Relaxed surfaces of GeO2 (Pbcn)

Miller indices refer to the conventional cell with roughly a = 4.4 Å, b = 5.3 Å, c = 9.6 Å. A slab's termination, or an adsorbate's site, needn't be the most stable one. Unless it was free, the lattice is the bulk crystal's, which may come from another functional.

A (110) slab (32 Ge and 64 O atoms), relaxed in r2SCAN:
96
Lattice="6.8538 0 0 0 9.6083 0 0 0 27.2063" pbc="T T F"
O 0.225 5.712 6.945
O 3.652 8.7 6.945
O 4.646 6.356 7.662
O 1.219 8.057 7.662
O 4.843 1.57 7.843
O 1.417 3.234 7.843
Ge 6.37 7.093 7.783
Ge 2.943 7.32 7.783
O 2.497 5.605 8.237
O 5.924 8.807 8.237
Ge 4.1 0.086 8.396
Ge 0.673 4.718 8.396
O 2.308 0.797 8.608
O 5.735 4.007 8.608
Ge 4.138 4.883 8.737
Ge 0.711 9.53 8.737
O 0.154 1.558 9.381
Ge 5.297 2.343 9.429
Ge 1.87 2.461 9.429
O 3.581 3.246 9.381
O 6.817 6.384 9.366
O 3.39 8.029 9.366
O 4.594 0.755 10.162
O 1.167 4.049 10.162
O 4.318 5.64 10.363
O 0.891 8.773 10.363
Ge 0.136 7.184 11.03
Ge 3.563 7.228 11.03
O 1.904 6.403 11.088
O 5.331 8.009 11.088
O 2.118 1.599 11.186
O 5.545 3.205 11.186
O 6.547 5.588 11.827
O 3.12 8.824 11.827
Ge 4.808 0.026 11.883
Ge 1.382 4.778 11.883
Ge 1.395 0.027 11.961
Ge 4.822 4.777 11.961
O 6.507 0.795 12.065
O 3.08 4.01 12.065
O 4.084 6.394 12.648
O 0.657 8.019 12.648
O 4.31 1.602 12.769
O 0.883 3.202 12.769
Ge 2.63 2.395 12.877
Ge 6.057 2.409 12.877
O 1.899 0.812 13.55
O 5.326 3.992 13.55
O 1.601 5.617 13.657
O 5.028 8.796 13.657
Ge 0.87 7.199 14.329
Ge 4.297 7.214 14.329
O 6.044 6.406 14.438
O 2.617 8.006 14.438
O 6.27 1.59 14.558
O 2.843 3.215 14.558
O 3.847 5.599 15.141
O 0.42 8.814 15.141
Ge 2.105 4.832 15.246
Ge 5.531 9.581 15.246
Ge 5.545 4.83 15.323
Ge 2.118 9.582 15.323
O 3.807 0.784 15.38
O 0.38 4.02 15.38
O 1.382 6.403 16.021
O 4.809 8.009 16.021
O 1.596 1.599 16.118
O 5.023 3.205 16.118
Ge 3.364 2.38 16.176
Ge 6.79 2.424 16.176
O 6.035 0.836 16.844
O 2.609 3.968 16.844
O 5.76 5.559 17.044
O 2.333 8.853 17.044
O 3.536 1.579 17.84
O 0.11 3.225 17.84
O 3.346 6.362 17.826
Ge 5.057 7.147 17.777
Ge 1.63 7.265 17.777
O 6.773 8.051 17.826
Ge 6.216 0.079 18.47
Ge 2.789 4.726 18.47
O 1.192 5.602 18.598
O 4.619 8.811 18.598
Ge 6.253 4.89 18.81
Ge 2.827 9.523 18.81
O 1.003 0.801 18.969
O 4.43 4.003 18.969
Ge 3.984 2.289 19.423
Ge 0.557 2.515 19.423
O 5.51 6.374 19.364
O 2.083 8.038 19.364
O 5.708 1.552 19.545
O 2.281 3.253 19.545
O 3.275 0.908 20.261
O 6.701 3.896 20.261

A (100) slab (24 Ge and 48 O atoms), relaxed in r2SCAN:
72
Lattice="5.3183 0 0 0 9.6083 0 0 0 26.6974" pbc="T T F"
O 0.437 1.396 6.846
O 4.882 6.2 6.846
O 1.236 3.966 6.987
O 4.082 8.77 6.987
Ge 5.243 0.103 7.943
Ge 0.075 4.907 7.943
Ge 1.348 2.472 7.985
Ge 3.971 7.276 7.985
O 1.456 0.784 8.898
O 5.297 3.213 8.942
O 3.862 5.588 8.898
O 0.021 8.018 8.942
O 2.721 3.191 9.082
O 2.597 7.995 9.082
O 4.058 0.834 9.16
O 1.261 5.638 9.16
Ge 4.185 2.411 10.149
Ge 2.66 4.801 10.08
Ge 1.134 7.215 10.149
Ge 2.659 9.605 10.08
O 2.802 1.595 11.121
O 4.028 4.008 11.069
O 2.516 6.399 11.121
O 1.29 8.812 11.069
O 0.142 1.602 11.269
O 1.388 4.012 11.312
O 5.177 6.406 11.269
O 3.93 8.816 11.312
Ge 0.006 0.011 12.268
Ge 1.58 2.413 12.268
Ge 5.312 4.815 12.268
Ge 3.738 7.217 12.268
O 1.409 0.808 13.211
O 3.909 5.612 13.211
O 0.136 3.216 13.26
O 5.182 8.02 13.26
O 2.795 3.216 13.437
O 2.523 8.02 13.437
O 4.068 0.808 13.486
O 1.25 5.612 13.486
Ge 2.665 0.011 14.43
Ge 4.239 2.413 14.429
Ge 2.653 4.815 14.43
Ge 1.079 7.217 14.429
O 2.801 1.602 15.428
O 4.047 4.012 15.386
O 2.517 6.406 15.428
O 1.271 8.816 15.386
O 0.143 1.595 15.576
O 1.369 4.008 15.628
O 5.175 6.399 15.576
O 3.95 8.812 15.628
Ge 1.526 2.411 16.549
Ge 3.793 7.215 16.549
Ge 0 4.801 16.617
Ge 0 9.605 16.617
O 1.398 0.834 17.538
O 3.92 5.638 17.538
O 0.062 3.191 17.616
O 5.256 7.995 17.616
O 4.115 0.784 17.799
O 2.638 3.213 17.756
O 1.203 5.588 17.799
O 2.68 8.018 17.756
Ge 4.007 2.472 18.713
Ge 1.312 7.276 18.713
Ge 2.584 0.103 18.754
Ge 2.734 4.907 18.754
O 3.895 3.966 19.711
O 1.423 8.77 19.711
O 3.096 1.396 19.852
O 2.222 6.2 19.852

A (011) slab (24 Ge and 48 O atoms), relaxed in r2SCAN:
72
Lattice="4.3231 0 0 0 10.982 0 0 0 27.3586" pbc="T T F"
O 1.456 5.074 6.868
O 0.694 7.85 6.86
O 0.863 2.354 7.02
O 0.575 10.656 7.012
Ge 0.425 6.323 7.67
Ge 1.821 3.611 7.794
Ge 0.031 9.224 7.935
Ge 0.073 1.095 8.039
O 3.564 5.178 8.461
O 3.234 7.903 8.489
O 3.102 2.485 8.583
O 3.262 10.709 8.71
O 1.097 6.479 9.349
O 1.182 9.243 9.387
O 1.134 1.1 9.547
O 1.214 3.81 9.49
Ge 2.228 7.799 9.981
Ge 4.295 5.158 10.164
Ge 2.163 10.643 10.188
Ge 2.178 2.515 10.399
O 3.143 6.457 10.909
O 3.169 9.186 10.865
O 3.107 1.049 11.03
O 3.335 3.808 11.049
O 1.195 7.767 11.625
O 0.955 10.552 11.678
O 0.95 5.125 11.783
O 1.009 2.413 11.861
Ge 0.025 9.057 12.297
Ge 0.015 0.949 12.518
Ge 2.171 6.433 12.512
Ge 0.025 3.818 12.733
O 3.404 7.743 13.229
O 3.346 10.464 13.168
O 3.402 2.33 13.358
O 3.172 5.103 13.401
O 1.24 0.853 14
O 1.011 9.063 13.958
O 1.242 6.423 14.13
O 1.184 3.701 14.19
Ge 2.187 10.348 14.626
Ge 2.176 2.234 14.84
Ge 0.009 7.733 14.847
Ge 2.187 5.108 15.061
O 3.17 0.771 15.498
O 3.111 9.04 15.575
O 3.116 3.613 15.68
O 3.356 6.398 15.734
O 0.946 2.134 16.329
O 1.173 10.357 16.31
O 0.981 7.708 16.45
O 1.008 4.98 16.493
Ge 0.017 0.669 16.96
Ge 0.001 3.523 17.17
Ge 2.133 9.008 17.194
Ge 0.067 6.366 17.378
O 3.295 2.083 17.812
O 3.376 10.356 17.868
O 3.343 4.922 17.971
O 3.259 7.687 18.009
O 1.1 3.456 18.648
O 0.94 0.698 18.776
O 1.072 6.263 18.87
O 1.402 8.987 18.897
Ge 2.235 2.089 19.32
Ge 2.193 4.942 19.424
Ge 3.983 10.554 19.565
Ge 2.586 7.842 19.689
O 3.025 0.83 20.338
O 2.736 3.509 20.347
O 2.856 6.315 20.498
O 3.618 9.092 20.49

A (101) slab (24 Ge and 48 O atoms), relaxed in r2SCAN with the first 27 atoms held:
72
Lattice="5.3183 0 0 0 10.536 0 0 0 25.8474" pbc="T T F"
O 4.077 8.985 10.892
O 2.501 4.545 11.013
O 5.16 4.474 11.169
Ge 0 2.607 11.42
Ge 2.659 7.875 11.42
O 0.158 0.74 11.671
O 2.817 0.67 11.828
O 1.241 6.766 11.948
O 3.9 6.647 12.211
Ge 3.713 4.798 12.406
Ge 4.265 10.066 12.406
O 3.9 2.948 12.601
O 1.241 2.83 12.864
O 2.817 8.926 12.984
O 0.158 8.855 13.141
Ge 2.659 1.72 13.391
Ge 0 6.988 13.391
O 5.16 5.122 13.642
O 2.501 5.051 13.799
O 4.077 0.611 13.919
O 1.418 0.492 14.182
Ge 1.053 3.911 14.377
Ge 1.606 9.179 14.377
O 1.418 7.329 14.572
O 4.077 7.211 14.835
O 2.501 2.771 14.955
O 5.16 2.7 15.112
O 3.72 0.168 6.903
O 4.781 5.842 7.066
O 5.313 2.576 7.357
Ge 5.158 4.235 7.782
O 1.298 8.654 7.827
Ge 2.73 9.607 7.829
O 2.756 2.528 7.943
Ge 4.148 1.404 8.233
O 3.995 8.316 8.164
Ge 3.913 6.505 8.585
O 1.236 4.598 8.895
O 3.824 4.706 8.905
O 0.152 0.15 9.081
O 2.839 0.189 9.209
Ge 0.128 8.837 9.286
Ge 2.644 3.376 9.487
O 5.318 6.916 9.631
O 2.559 6.831 9.818
O 4.155 2.381 9.972
O 1.408 2.266 10.279
Ge 1.566 0.428 10.474
Ge 1.108 5.655 10.46
O 1.402 9.099 10.603
Ge 2.721 6.112 15.319
Ge 5.282 0.794 15.388
O 0.11 9.492 15.609
O 2.69 9.391 15.823
O 1.326 4.985 15.897
O 4.024 4.844 16.231
Ge 3.726 2.971 16.344
Ge 4.156 8.42 16.381
O 3.945 1.192 16.6
O 1.226 0.946 16.79
O 2.784 7.043 16.931
O 5.308 7.116 17.023
Ge 0.163 5.145 17.286
O 2.633 3.377 17.682
Ge 2.484 10.291 17.703
O 5.306 3.362 17.843
O 3.98 9.357 17.916
Ge 1.393 2.239 18.026
Ge 1.425 7.409 18.028
O 1.429 9.026 18.547
O 1.071 5.79 18.71
O 2.167 1.007 19.025
